Relaxed structures from a DFT study of H2S adsorbed on bare β-Ga2O3(010)

They can include metastable forms and reference structures, such as a clean host or a free molecule. Learned potentials proposed many of the starting structures, and made any amorphous part.

A slab (Ga48H2O72S), relaxed in r2SCAN+rVV10 with the first 40 atoms held:
123
Lattice="11.595 0 0 -2.9132 11.8541 0 0 0 25" pbc="T T F"
O 1.456 0.069 5.014
O 7.253 0.069 5.014
O 1.499 3.641 5.036
O 7.296 3.641 5.036
O 4.134 3.983 5
O 9.931 3.983 5
O -1.263 7.878 5.001
O 4.535 7.878 5.001
O 1.372 8.219 5.035
O 7.17 8.219 5.035
O 1.415 11.791 5.014
O 7.213 11.791 5.014
Ga 1.415 1.8 5.404
Ga 7.213 1.8 5.404
Ga -0.049 4.481 5.366
Ga 5.748 4.481 5.366
Ga 2.92 7.38 5.366
Ga 8.718 7.38 5.366
Ga 1.456 10.06 5.404
Ga 7.253 10.06 5.404
Ga 4.34 0.983 6.488
Ga 10.137 0.983 6.488
Ga 3.006 4.064 6.47
Ga 8.803 4.064 6.47
Ga -0.135 7.796 6.471
Ga 5.663 7.796 6.471
Ga -1.469 10.877 6.488
Ga 4.329 10.877 6.488
O 0.099 5.854 6.574
O 5.896 5.854 6.574
O 2.772 6.006 6.574
O 8.57 6.006 6.574
O 0.068 2.008 6.723
O 5.866 2.008 6.723
O 2.818 2.07 6.684
O 8.616 2.07 6.684
O 0.053 9.79 6.684
O 5.85 9.79 6.684
O 2.803 9.852 6.723
O 8.6 9.852 6.723
O 4.295 0.018 8.109
O 7.291 0.003 8.09
O 1.554 3.877 8.109
O 7.331 3.882 8.148
O 4.18 4.094 8.053
O 9.972 4.083 8.055
O -1.332 7.782 8.06
O 4.479 7.791 8.051
O 1.287 7.983 8.12
O 7.113 7.982 8.143
O -1.411 11.821 8.125
O 7.186 11.846 8.081
Ga 1.333 1.883 8.246
Ga 0.004 4.914 8.185
Ga 5.793 4.948 8.208
Ga 8.649 6.917 8.206
Ga 2.854 6.959 8.18
Ga 1.53 9.967 8.192
Ga 7.113 1.904 8.27
Ga 7.361 9.948 8.254
Ga 2.978 4.041 9.526
Ga 8.786 3.986 9.539
Ga -0.159 7.812 9.546
Ga 4.295 1.032 9.648
Ga 10.11 1.011 9.585
O 2.757 2.066 9.642
O 8.575 2.051 9.616
Ga 5.639 7.878 9.555
O 2.793 9.934 9.636
Ga 4.389 10.87 9.612
O 0.141 1.845 9.739
O 0.002 5.908 9.709
O 8.601 5.904 9.725
O 2.8 5.965 9.693
O 5.842 5.982 9.714
O 0.124 9.787 9.689
O 5.911 9.805 9.658
O 8.554 9.988 9.746
Ga -1.431 10.856 9.691
O 5.936 1.825 9.775
O 4.24 4.008 11.003
O 1.481 3.869 11.062
O 10.003 3.857 11.084
O -1.399 7.887 11.074
O 4.376 7.988 11.1
Ga 1.619 9.968 11.095
O 9.984 0.056 11.204
O 7.205 3.801 11.176
O 1.318 8.001 11.154
O 7.173 8.065 11.2
O 1.275 11.848 11.192
Ga 1.31 1.887 11.33
Ga -0.06 4.88 11.282
Ga 5.76 4.988 11.306
Ga 2.869 6.91 11.302
Ga 8.644 6.896 11.32
O 4.358 11.726 11.274
O -1.354 11.791 11.29
Ga 7.505 10.016 11.367
Ga 6.899 1.824 11.469
Ga 2.923 4.137 12.33
Ga 10.095 1.449 12.399
Ga 8.637 4.093 12.386
Ga -0.112 7.584 12.381
Ga 5.734 7.765 12.432
Ga 4.188 10.337 12.471
O 2.792 2.33 12.629
Ga 4.147 1.07 12.735
O 0.132 1.895 12.796
O 8.53 2.249 12.778
O 8.649 5.827 12.776
O -0.028 5.872 12.787
O 2.847 5.862 12.769
O 5.778 6.027 12.781
O 2.491 9.928 12.759
O 5.766 1.758 12.898
O 5.731 9.555 12.92
O 8.577 9.992 12.852
Ga -1.449 10.786 12.864
O -0.134 9.292 13.143
H 0.756 9.541 13.47
S 2.76 0.038 14.439
H 2.016 1.165 14.391

A slab (Ga48H2O72S), relaxed in r2SCAN+rVV10 with the first 40 atoms held:
123
Lattice="11.595 0 0 -2.9132 11.8541 0 0 0 25" pbc="T T F"
O 1.456 0.069 5.014
O 7.253 0.069 5.014
O 1.499 3.641 5.036
O 7.296 3.641 5.036
O 4.134 3.983 5
O 9.931 3.983 5
O -1.263 7.878 5.001
O 4.535 7.878 5.001
O 1.372 8.219 5.035
O 7.17 8.219 5.035
O 1.415 11.791 5.014
O 7.213 11.791 5.014
Ga 1.415 1.8 5.404
Ga 7.213 1.8 5.404
Ga -0.049 4.481 5.366
Ga 5.748 4.481 5.366
Ga 2.92 7.38 5.366
Ga 8.718 7.38 5.366
Ga 1.456 10.06 5.404
Ga 7.253 10.06 5.404
Ga 4.34 0.983 6.488
Ga 10.137 0.983 6.488
Ga 3.006 4.064 6.47
Ga 8.803 4.064 6.47
Ga -0.135 7.796 6.471
Ga 5.663 7.796 6.471
Ga -1.469 10.877 6.488
Ga 4.329 10.877 6.488
O 0.099 5.854 6.574
O 5.896 5.854 6.574
O 2.772 6.006 6.574
O 8.57 6.006 6.574
O 0.068 2.008 6.723
O 5.866 2.008 6.723
O 2.818 2.07 6.684
O 8.616 2.07 6.684
O 0.053 9.79 6.684
O 5.85 9.79 6.684
O 2.803 9.852 6.723
O 8.6 9.852 6.723
O 4.198 4.08 8.043
O 4.49 7.795 8.046
O 4.295 0.026 8.114
O 7.286 0.012 8.086
O 1.575 3.878 8.104
O 7.342 3.876 8.138
O 9.978 4.074 8.066
O -1.317 7.761 8.056
O 1.303 7.979 8.114
O -1.422 11.837 8.12
O 7.185 11.841 8.061
Ga 1.35 1.892 8.217
Ga 0.013 4.904 8.183
Ga 5.805 4.942 8.198
Ga 8.67 6.899 8.214
Ga 2.866 6.962 8.179
O 7.141 7.982 8.159
Ga 7.12 1.903 8.26
Ga 7.358 9.946 8.272
Ga 1.537 9.971 8.251
Ga 10.156 0.993 9.547
Ga 8.777 3.972 9.542
Ga 3.01 4.06 9.515
Ga -0.119 7.815 9.532
Ga 5.661 7.896 9.54
O 2.789 2.066 9.649
O 8.618 2.062 9.619
O 5.881 9.827 9.63
Ga 4.348 10.875 9.609
Ga 4.327 0.988 9.676
O 0.157 1.905 9.724
O -0.002 5.877 9.714
O 8.643 5.866 9.737
O 2.843 5.958 9.686
O 5.869 5.986 9.691
O 0.106 9.788 9.653
O 2.742 9.993 9.736
Ga -1.421 10.851 9.68
O 5.938 1.854 9.762
O 8.514 10.085 9.792
O 4.263 3.995 11.006
O -1.373 7.877 11.011
O 7.231 3.841 11.139
O 1.512 3.89 11.063
O 1.392 7.954 11.076
O 4.444 7.952 11.089
O 10.081 0.218 11.244
Ga 1.465 1.908 11.196
O 10.052 3.737 11.226
O 7.241 8.086 11.153
O 4.453 11.838 11.236
O 1.565 0.005 11.258
O 4.228 0.012 11.25
Ga -0.031 4.913 11.313
Ga 5.759 5.019 11.283
Ga 2.919 6.906 11.305
Ga 8.688 6.924 11.295
Ga 1.577 9.937 11.335
Ga 6.868 1.872 11.456
Ga 7.534 10.09 11.472
Ga 10.019 1.822 12.127
Ga 2.956 4.127 12.343
Ga -0.054 7.695 12.336
Ga 5.822 7.789 12.376
Ga 4.354 10.45 12.429
Ga 8.552 4.177 12.454
O 0.128 2.118 12.729
O 2.768 2.316 12.659
O 0.098 9.493 12.667
Ga 4.178 1.088 12.783
O 2.908 5.849 12.773
O 8.701 5.895 12.783
O -0.006 5.969 12.77
O 5.855 6.05 12.764
O 5.927 9.638 12.755
O 2.748 9.914 12.803
Ga -1.273 10.718 12.756
O 5.754 1.884 12.887
O 8.486 2.364 12.891
O 8.683 10.069 12.889
H 0.454 1.742 13.553
S 2.919 0.019 14.438
H 0.735 10.745 14.562

A slab (Ga48H2O72S), relaxed in r2SCAN+rVV10 with the first 40 atoms held:
123
Lattice="11.595 0 0 -2.9132 11.8541 0 0 0 25" pbc="T T F"
O 1.456 0.069 5.014
O 7.253 0.069 5.014
O 1.499 3.641 5.036
O 7.296 3.641 5.036
O 4.134 3.983 5
O 9.931 3.983 5
O -1.263 7.878 5.001
O 4.535 7.878 5.001
O 1.372 8.219 5.035
O 7.17 8.219 5.035
O 1.415 11.791 5.014
O 7.213 11.791 5.014
Ga 1.415 1.8 5.404
Ga 7.213 1.8 5.404
Ga -0.049 4.481 5.366
Ga 5.748 4.481 5.366
Ga 2.92 7.38 5.366
Ga 8.718 7.38 5.366
Ga 1.456 10.06 5.404
Ga 7.253 10.06 5.404
Ga 4.34 0.983 6.488
Ga 10.137 0.983 6.488
Ga 3.006 4.064 6.47
Ga 8.803 4.064 6.47
Ga -0.135 7.796 6.471
Ga 5.663 7.796 6.471
Ga -1.469 10.877 6.488
Ga 4.329 10.877 6.488
O 0.099 5.854 6.574
O 5.896 5.854 6.574
O 2.772 6.006 6.574
O 8.57 6.006 6.574
O 0.068 2.008 6.723
O 5.866 2.008 6.723
O 2.818 2.07 6.684
O 8.616 2.07 6.684
O 0.053 9.79 6.684
O 5.85 9.79 6.684
O 2.803 9.852 6.723
O 8.6 9.852 6.723
O 4.282 0.038 8.125
O 7.279 0.014 8.082
O 10.088 0.003 8.09
O 1.584 3.876 8.121
O 7.353 3.878 8.143
O 4.202 4.078 8.06
O 9.987 4.069 8.051
O -1.309 7.766 8.054
O 4.494 7.777 8.055
O 1.317 7.983 8.109
O 7.135 7.978 8.148
O -1.425 11.842 8.109
Ga 1.341 1.893 8.192
Ga 0.017 4.901 8.18
Ga 5.816 4.943 8.206
Ga 2.867 6.946 8.185
Ga 8.672 6.912 8.208
Ga 1.538 9.977 8.246
Ga 7.105 1.912 8.254
Ga 7.353 9.956 8.27
Ga 3.03 4.048 9.546
Ga -0.107 7.819 9.527
Ga 5.68 7.874 9.54
Ga 10.077 0.99 9.613
O 0.078 1.926 9.636
Ga 8.827 3.982 9.555
O 0.114 9.793 9.642
O 5.891 9.809 9.616
Ga -1.424 10.828 9.648
Ga 4.356 10.849 9.585
Ga 4.301 1.003 9.692
O 5.911 1.872 9.746
O 2.747 2.072 9.69
O 8.555 2.055 9.658
O 0.071 5.895 9.693
O 8.624 5.878 9.714
O 2.869 5.952 9.709
O 5.865 5.956 9.726
O 2.73 10.015 9.739
O 8.53 10.035 9.775
O -1.369 7.852 11.003
Ga 1.252 1.892 11.095
O 10.09 3.872 11.1
O 4.271 3.973 11.074
O 1.39 7.991 11.061
O 4.463 8.003 11.084
O 1.596 0.012 11.192
O 7.293 3.795 11.201
O 1.553 3.859 11.154
O 7.261 8.059 11.175
O 4.482 11.804 11.204
O 4.225 0.069 11.29
O 10.108 0.134 11.275
Ga 0.002 4.95 11.302
Ga 5.822 4.963 11.32
Ga 8.706 6.871 11.306
Ga 2.931 6.979 11.282
Ga 1.561 9.973 11.33
Ga 6.96 1.844 11.367
Ga 7.567 10.036 11.469
Ga -0.052 7.723 12.331
Ga 8.733 4.095 12.433
Ga 2.983 4.276 12.381
Ga 5.828 7.767 12.387
Ga 4.372 10.412 12.4
Ga 10.279 1.523 12.473
O 0.079 9.53 12.629
Ga -1.276 10.79 12.735
O 0.382 1.93 12.759
O 8.688 5.832 12.781
O 0.024 5.998 12.769
O 2.898 5.988 12.787
O 5.817 6.033 12.776
O 5.936 9.61 12.778
O 2.739 9.963 12.796
Ga 4.319 1.074 12.864
O 5.889 1.867 12.852
O 8.736 2.305 12.922
O 8.7 10.101 12.898
O 3.005 2.568 13.143
H 2.113 2.319 13.467
H 0.853 10.696 14.392
S 0.109 11.822 14.439

A slab (Ga48H2O72S), relaxed in r2SCAN+rVV10 with the first 40 atoms held:
123
Lattice="11.595 0 0 -2.9132 11.8541 0 0 0 25" pbc="T T F"
O 1.456 0.069 5.014
O 7.253 0.069 5.014
O 1.499 3.641 5.036
O 7.296 3.641 5.036
O 4.134 3.983 5
O 9.931 3.983 5
O -1.263 7.878 5.001
O 4.535 7.878 5.001
O 1.372 8.219 5.035
O 7.17 8.219 5.035
O 1.415 11.791 5.014
O 7.213 11.791 5.014
Ga 1.415 1.8 5.404
Ga 7.213 1.8 5.404
Ga -0.049 4.481 5.366
Ga 5.748 4.481 5.366
Ga 2.92 7.38 5.366
Ga 8.718 7.38 5.366
Ga 1.456 10.06 5.404
Ga 7.253 10.06 5.404
Ga 4.34 0.983 6.488
Ga 10.137 0.983 6.488
Ga 3.006 4.064 6.47
Ga 8.803 4.064 6.47
Ga -0.135 7.796 6.471
Ga 5.663 7.796 6.471
Ga -1.469 10.877 6.488
Ga 4.329 10.877 6.488
O 0.099 5.854 6.574
O 5.896 5.854 6.574
O 2.772 6.006 6.574
O 8.57 6.006 6.574
O 0.068 2.008 6.723
O 5.866 2.008 6.723
O 2.818 2.07 6.684
O 8.616 2.07 6.684
O 0.053 9.79 6.684
O 5.85 9.79 6.684
O 2.803 9.852 6.723
O 8.6 9.852 6.723
O 4.197 4.081 8.044
O 4.49 7.794 8.046
O 4.295 0.026 8.114
O 7.285 0.012 8.087
O 1.574 3.878 8.104
O 7.34 3.876 8.139
O 9.977 4.074 8.066
O -1.318 7.761 8.056
O 1.303 7.98 8.114
O -1.424 11.837 8.121
O 7.184 11.84 8.061
Ga 1.349 1.891 8.218
Ga 0.012 4.904 8.184
Ga 5.804 4.943 8.198
Ga 8.669 6.899 8.214
Ga 2.865 6.962 8.179
O 7.14 7.983 8.159
Ga 7.117 1.903 8.261
Ga 7.357 9.946 8.273
Ga 1.537 9.971 8.252
Ga 10.153 0.992 9.546
Ga 8.775 3.972 9.542
Ga 3.009 4.06 9.516
Ga -0.12 7.816 9.533
Ga 5.659 7.896 9.541
O 2.786 2.066 9.65
O 8.617 2.062 9.618
O 5.88 9.828 9.631
Ga 4.346 10.876 9.611
Ga 4.324 0.987 9.678
O 0.155 1.904 9.724
O -0.005 5.877 9.715
O 8.64 5.866 9.737
O 2.841 5.957 9.686
O 5.867 5.986 9.691
O 0.104 9.789 9.653
O 2.74 9.994 9.738
Ga -1.423 10.852 9.682
O 5.936 1.854 9.763
O 8.511 10.086 9.793
O 4.259 3.995 11.008
O -1.377 7.877 11.011
O 7.226 3.841 11.139
O 1.508 3.889 11.064
O 1.388 7.954 11.077
O 4.441 7.951 11.089
O 10.079 0.219 11.244
Ga 1.46 1.909 11.197
O 10.047 3.738 11.227
O 7.236 8.086 11.154
O 4.45 11.839 11.238
O 1.561 0.005 11.26
O 4.225 0.012 11.252
Ga -0.035 4.913 11.314
Ga 5.754 5.019 11.284
Ga 2.916 6.905 11.305
Ga 8.684 6.925 11.296
Ga 1.573 9.938 11.337
Ga 6.862 1.873 11.46
Ga 7.529 10.091 11.472
Ga 10.013 1.824 12.124
Ga 2.951 4.127 12.345
Ga -0.059 7.696 12.337
Ga 5.817 7.79 12.378
Ga 4.35 10.451 12.43
Ga 8.546 4.178 12.454
O 0.121 2.121 12.73
O 2.762 2.316 12.661
O 0.092 9.494 12.667
Ga 4.172 1.087 12.787
O 2.902 5.849 12.774
O 8.695 5.896 12.783
O -0.011 5.97 12.771
O 5.85 6.051 12.765
O 5.923 9.639 12.755
O 2.745 9.911 12.803
Ga -1.28 10.719 12.76
O 5.747 1.884 12.89
O 8.481 2.364 12.891
O 8.675 10.073 12.891
H 0.442 1.737 13.552
S 2.913 0.018 14.44
H 0.725 10.743 14.566
